Relaxed structures from a DFT study of amorphous Cu80Si20; melt-quenched

They can include metastable forms, forms that only their symmetry keeps from distorting, and reference structures, such as a clean host or a free molecule. Many lattices were held, and may come from another functional. Learned potentials proposed many of the starting structures, and made any amorphous part.

A cell of the glass (112 Cu and 28 Si atoms), relaxed in PBEsol with its volume free:
140
Lattice="11.835 0 0 0 11.835 0 0 0 11.835" pbc="T T T"
Cu 5.845 10.206 0.003
Cu 4.994 6.828 0.061
Si 4.756 0.683 0.222
Cu 0.013 4.901 0.162
Cu 6.873 5.027 0.16
Cu 2.573 5.247 0.153
Cu 3.552 2.724 0.335
Si 0.451 7.239 0.263
Cu 6.117 2.681 0.37
Cu 3.214 10.478 0.428
Cu 10.607 2.392 0.498
Cu 9.308 4.404 0.6
Cu 7.057 0.423 0.949
Si 6.741 7.91 1.205
Cu 10.469 10.528 1.2
Si 8.355 2.333 1.529
Cu 4.627 4.653 1.471
Cu 10.465 6.394 1.604
Cu 8.977 8.338 1.635
Cu 4.483 8.728 1.685
Cu 1.848 8.582 1.846
Si 3.31 6.62 1.863
Cu 1.032 11.073 1.941
Cu 2.982 0.869 1.979
Si 0.768 1.652 1.965
Cu 2.204 3.725 2.122
Cu 8.056 6.066 2.115
Cu 7.249 10.084 2.078
Cu 1.046 6.041 2.225
Cu 5.139 11.223 2.154
Cu 11.501 3.797 2.325
Si 4.573 2.589 2.539
Cu 11.285 8.637 2.5
Cu 6.689 3.934 2.568
Cu 8.851 0.201 2.676
Cu 5.532 6.568 2.657
Si 3.078 10.421 2.921
Cu 6.68 1.477 3.237
Cu 9.064 3.982 3.203
Si 10.647 1.696 3.294
Si 9.198 9.734 3.45
Cu 7.122 8.219 3.713
Cu 11.045 11.193 3.666
Cu 3.786 5.173 3.843
Si 10.887 5.465 3.829
Cu 3.019 7.827 3.908
Cu 9.497 7.315 4.022
Cu 1.154 9.635 3.997
Cu 4.943 9.558 4.025
Cu 1.368 0.582 4.147
Cu 4.419 0.635 4.072
Cu 2.767 2.609 4.229
Cu 1.309 4.648 4.257
Cu 7.13 5.773 4.284
Cu 6.929 11.038 4.31
Cu 0.426 7.245 4.351
Cu 8.789 1.718 4.695
Cu 5.143 2.97 4.775
Cu 10.759 3.388 4.972
Si 5.154 7.059 4.99
Si 7.355 3.581 5.057
Cu 10.863 9.147 5.272
Cu 2.898 10.86 5.298
Cu 9.193 11.149 5.373
Cu 11.113 1.065 5.621
Cu 9.136 5.268 5.571
Si 2.222 6.391 5.663
Si 8.469 8.824 5.72
Cu 6.716 1.192 5.89
Si 0.481 10.871 5.939
Cu 6.189 8.986 5.995
Si 5.14 11.194 5.965
Cu 1.085 3.02 6.085
Cu 3.306 4.257 6.051
Cu 5.654 5.021 6.092
Cu 11.677 5.363 6.119
Cu 3.754 8.624 6.123
Cu 1.371 8.556 6.183
Cu 3.641 1.347 6.279
Cu 7.39 6.809 6.544
Cu 8.929 3.181 6.734
Cu 10.003 7.277 6.706
Si 9.053 0.902 7.039
Cu 1.325 0.883 7.094
Cu 5.454 2.82 7.234
Cu 7.352 10.873 7.171
Cu 9.629 9.854 7.488
Cu 4.963 6.995 7.582
Cu 2.452 10.47 7.64
Cu 11.021 2.497 7.722
Cu 7.421 4.724 7.881
Si 2.602 5.646 7.914
Cu 0.427 6.882 7.89
Cu 4.809 9.863 7.939
Cu 10.996 0.003 7.952
Cu 2.806 2.965 7.976
Cu 10.084 5.024 8.01
Cu 0.205 9.593 8.005
Cu 5.444 0.505 8.075
Cu 0.663 4.331 8.317
Cu 2.684 8.09 8.344
Cu 6.798 8.423 8.298
Cu 7.489 2 8.364
Cu 4.692 4.66 8.416
Si 3.027 0.721 8.638
Cu 8.535 6.832 8.905
Si 10.476 8.118 8.898
Cu 8.65 11.791 9.24
Cu 0.958 2.07 9.435
Si 6.576 10.435 9.516
Cu 1.007 11.459 9.541
Cu 8.658 9.283 9.644
Cu 6.29 6.118 9.679
Cu 4.49 2.192 9.798
Si 6.523 3.537 9.798
Cu 3.748 6.441 9.812
Si 10.605 1.268 9.971
Cu 1.332 5.925 10.047
Cu 0.686 8.254 9.962
Si 2.546 9.799 10.021
Cu 10.8 3.635 10.103
Si 2.537 3.787 10.144
Si 8.68 4.792 10.072
Cu 4.634 8.695 10.089
Cu 4.425 11.276 10.069
Cu 10.71 6.185 10.235
Cu 10.665 10.573 10.204
Cu 6.597 0.88 10.397
Cu 8.467 2.508 10.813
Cu 6.875 8.199 10.764
Cu 4.728 4.478 10.886
Cu 2.519 0.762 11.099
Cu 10.346 8.456 11.432
Cu 2.7 7.893 11.496
Cu 8.602 6.686 11.574
Cu 9.273 0.416 11.745
Cu 0.758 9.807 11.749
Cu 0.108 0.384 11.769
Cu 1.114 2.788 11.782
Si 8.402 10.107 11.796

A cell of the glass (112 Cu and 28 Si atoms), relaxed in PBEsol with its volume free:
140
Lattice="11.8361 0 0 0 11.8361 0 0 0 11.8361" pbc="T T T"
Cu 2.259 0.848 0.177
Cu 10.236 5.69 0.215
Cu 7.823 10.272 0.342
Cu 0.724 6.741 0.511
Cu 9.416 8.148 0.49
Si 4.245 8.309 0.533
Cu 10.078 2.86 0.553
Cu 4.826 1.135 0.798
Cu 0.829 2.657 0.779
Si 8.214 4.377 0.806
Cu 3.293 3.092 0.947
Cu 11.362 0.626 0.954
Cu 5.93 3.317 0.968
Si 10.028 10.557 0.975
Cu 5.64 5.903 1.132
Cu 1.435 10.702 1.148
Cu 11.697 8.917 1.182
Si 7.258 0.642 1.336
Cu 3.049 5.682 1.514
Cu 6.639 8.268 1.455
Cu 5.589 10.6 1.488
Cu 0.009 4.678 1.728
Cu 2.209 8.248 1.835
Si 3.422 11.568 2.003
Si 10.865 6.895 2.246
Cu 8.237 2.529 2.361
Cu 8.488 6.74 2.371
Cu 9.512 0.502 2.614
Cu 1.306 0.914 2.676
Si 4.573 4.223 2.689
Cu 4.386 7.417 2.655
Cu 11.152 2.489 2.791
Cu 6.943 4.611 2.829
Cu 9.614 4.564 2.765
Cu 9.745 9.044 2.775
Cu 7.669 10.573 2.822
Cu 11.48 10.827 2.916
Cu 3.544 1.837 3.045
Cu 1.974 3.813 2.99
Cu 5.928 1.981 3.063
Cu 1.245 6.263 3.148
Cu 2.285 10.168 3.407
Cu 6.449 6.891 3.641
Cu 0.306 8.502 3.709
Cu 5.669 9.203 3.714
Cu 5.012 11.561 3.695
Si 11.601 4.489 4.172
Cu 3.433 5.719 4.202
Si 2.69 8 4.161
Cu 8.025 8.581 4.335
Cu 7.832 0.97 4.457
Cu 10.068 7.168 4.5
Cu 11.189 0.828 4.591
Cu 9.468 2.91 4.646
Si 8.184 5.459 4.583
Si 1.507 2.183 4.658
Cu 9.369 10.854 4.68
Cu 4.087 3.391 4.804
Cu 2.892 0.257 4.898
Cu 7.003 3.23 4.858
Si 0.748 10.747 4.981
Si 6.803 10.771 5.064
Cu 5.667 5.232 5.197
Cu 4.684 7.549 5.396
Cu 3.81 9.89 5.436
Cu 1.755 4.367 5.499
Cu 0.441 6.466 5.46
Cu 5.408 1.073 5.648
Cu 10.092 5.052 5.977
Cu 11.512 2.92 6.062
Si 0.052 8.653 6.171
Si 9.494 9.023 6.187
Cu 9.601 1.142 6.449
Cu 6.695 8.722 6.367
Cu 8.411 6.939 6.458
Cu 2.36 7.763 6.477
Cu 1.061 0.768 6.578
Cu 3.237 2.085 6.562
Cu 10.924 10.982 6.675
Si 7.43 1.949 6.791
Cu 7.504 4.694 6.846
Cu 3.704 5.028 6.829
Cu 5.466 3.278 6.878
Cu 8.235 10.98 7.055
Si 5.872 6.548 7.182
Cu 1.575 10.115 7.223
Cu 5.737 10.747 7.172
Cu 3.522 11.683 7.433
Si 1.443 5.865 7.568
Cu 11.044 6.988 7.708
Si 3.802 9.233 7.671
Cu 9.335 3.156 7.783
Cu 1.615 3.418 7.777
Cu 11.377 4.504 8.113
Si 9.287 5.489 8.197
Cu 5.631 1.155 8.306
Cu 11.435 1.894 8.267
Cu 8.547 8.604 8.286
Cu 3.761 6.957 8.429
Cu 11.113 9.294 8.528
Si 2.089 1.326 8.714
Cu 3.929 3.004 8.743
Cu 5.947 8.504 8.7
Si 0.309 11.471 8.718
Cu 7.068 3.33 8.874
Cu 5.219 5.047 8.884
Cu 1.553 8.118 8.932
Cu 9.893 11.568 8.905
Cu 8.01 1.104 8.987
Cu 7.342 6.339 9.098
Cu 2.605 5.003 9.362
Cu 7.435 10.55 9.376
Si 4.958 10.848 9.385
Cu 2.334 10.808 9.623
Cu 0.37 6.095 9.912
Si 9.896 2.181 10.014
Cu 9.669 7.004 9.965
Cu 3.805 8.809 9.992
Cu 3.892 0.919 10.192
Cu 9.081 4.414 10.28
Cu 9.581 9.7 10.433
Si 5.439 2.619 10.531
Cu 2.226 2.824 10.487
Si 7.651 8.357 10.53
Cu 0.243 1.254 10.557
Cu 11.59 3.779 10.582
Cu 5.433 6.937 10.678
Si 11.53 8.234 10.667
Cu 6.369 0.309 10.908
Cu 6.607 4.649 10.865
Cu 2.882 6.775 11.029
Cu 11.806 10.656 10.954
Cu 5.819 9.536 11.13
Cu 4.195 4.674 11.186
Cu 9.175 0.339 11.303
Cu 7.773 2.375 11.285
Cu 1.812 8.961 11.351
Si 1.689 4.727 11.679
Cu 3.721 10.685 11.666
Cu 7.8 6.463 11.773

A cell of the glass (112 Cu and 28 Si atoms), relaxed in PBEsol with its volume free:
140
Lattice="11.8389 0 0 0 11.8389 0 0 0 11.8389" pbc="T T T"
Si 3.256 1.745 0.043
Cu 4.424 7.201 0.016
Cu 7.527 3.797 0.241
Si 9.069 8.193 0.328
Cu 8.581 0.121 0.377
Cu 0.606 1.755 0.494
Cu 0.026 4.53 0.531
Cu 0.533 9.311 0.509
Cu 8.924 5.85 0.642
Cu 2.329 5.589 0.666
Cu 4.322 3.983 0.759
Cu 7.381 9.651 1.099
Si 9.779 3.408 1.234
Cu 6.152 5.643 1.249
Cu 4.832 9.57 1.277
Cu 10.026 10.112 1.408
Cu 6.294 0 1.514
Cu 2.769 7.985 1.638
Si 2.205 3.409 1.662
Si 0.623 7.017 1.66
Cu 2.523 10.461 1.666
Cu 10.263 1.056 1.898
Cu 0.309 11.36 1.899
Cu 4.532 1.802 2.067
Cu 7.932 1.95 2.222
Cu 7.707 7.272 2.177
Cu 10.359 7.757 2.228
Cu 2.201 1.076 2.263
Si 6.161 3.452 2.266
Si 5.324 7.597 2.379
Cu 0.019 3.034 2.483
Cu 10.61 5.255 2.609
Cu 3.804 5.671 2.565
Cu 8.206 4.659 2.749
Si 8.334 11.381 2.705
Si 4.324 11.414 2.835
Cu 1.256 5.146 2.947
Cu 0.552 9.122 3.029
Cu 6.335 9.986 3.352
Cu 8.706 9.038 3.468
Cu 9.81 2.889 3.645
Cu 6.018 5.407 3.666
Cu 3.686 9.215 3.674
Cu 0.071 1.035 3.808
Cu 10.503 10.822 3.758
Cu 6.222 0.94 3.859
Cu 4.46 3.443 3.943
Si 2.185 7.252 3.874
Cu 1.884 11.112 3.935
Cu 1.901 2.908 4.04
Si 9.15 6.581 3.982
Cu 11.705 6.861 4.205
Cu 6.68 7.739 4.357
Cu 3.604 1.178 4.478
Cu 7.189 3.152 4.505
Cu 8.932 0.844 4.595
Cu 4.441 6.953 4.665
Cu 2.836 5.109 4.811
Cu 11.704 4.235 4.85
Cu 4.938 11.022 5.098
Cu 10.644 8.842 5.259
Cu 1.358 8.998 5.333
Si 8.604 10.298 5.363
Cu 7.565 5.546 5.491
Si 1.569 1.118 5.688
Cu 9.261 3.834 5.747
Cu 0.109 11.126 5.744
Cu 11.026 1.805 5.888
Si 5.407 2.055 5.887
Cu 5.197 4.728 5.918
Cu 10.206 5.981 6.011
Cu 8.415 7.853 5.96
Si 4.123 8.903 6.07
Cu 7.08 0.172 6.218
Cu 3.057 3.177 6.193
Cu 6.549 9.515 6.209
Cu 2.782 10.881 6.196
Cu 2.671 7.075 6.315
Si 1.467 4.954 6.7
Cu 5.866 7.115 6.724
Cu 0.312 7.203 6.737
Si 8.793 1.826 6.757
Cu 7.148 3.459 7.017
Cu 9.776 11.512 6.969
Si 11.122 3.826 7.199
Cu 3.475 1.107 7.319
Si 5.081 11.311 7.445
Cu 11.662 9.498 7.51
Si 10.029 7.684 7.65
Cu 1.056 2.205 7.673
Cu 2.227 9.028 7.724
Cu 8.427 5.853 7.781
Cu 4.815 3.129 7.931
Cu 3.993 5.738 7.86
Cu 1.396 11.575 8.068
Si 6.207 5.211 8.16
Cu 5.148 9.071 8.199
Cu 7.526 8.203 8.307
Cu 7.289 1.352 8.436
Cu 10.513 1.565 8.407
Cu 1.803 6.547 8.537
Cu 2.436 3.942 8.618
Si 9.338 9.767 8.567
Cu 7.048 10.719 8.558
Cu 9.009 3.529 8.735
Cu 10.734 5.608 8.696
Cu 11.151 11.128 9.131
Cu 11.742 7.764 9.347
Cu 3.497 10.765 9.266
Cu 5.095 0.941 9.465
Cu 11.697 3.43 9.528
Cu 5.662 7.056 9.489
Cu 2.675 1.511 9.558
Cu 3.455 8.072 9.585
Cu 6.555 3.336 9.658
Cu 8.969 11.813 9.812
Si 0.438 1.154 9.949
Cu 9.235 7.279 9.944
Cu 1.208 9.726 9.893
Cu 7.73 5.45 10.111
Cu 4.219 3.268 10.264
Si 0.739 5.476 10.307
Cu 3.297 5.622 10.252
Cu 7.953 9.492 10.502
Cu 5.433 9.372 10.644
Si 8.059 1.967 10.665
Cu 10.494 9.37 10.724
Cu 9.893 4.446 10.835
Si 5.542 5.177 10.901
Si 6.646 11.463 10.908
Cu 1.878 3.508 11.029
Cu 10.286 1.961 11.139
Cu 1.679 7.498 11.134
Si 3.067 9.485 11.417
Cu 1.877 11.636 11.379
Cu 11.06 6.91 11.611
Cu 6.93 7.443 11.567
Cu 11.133 11.55 11.561
Cu 4.392 11.55 11.665
Cu 5.866 1.906 11.769
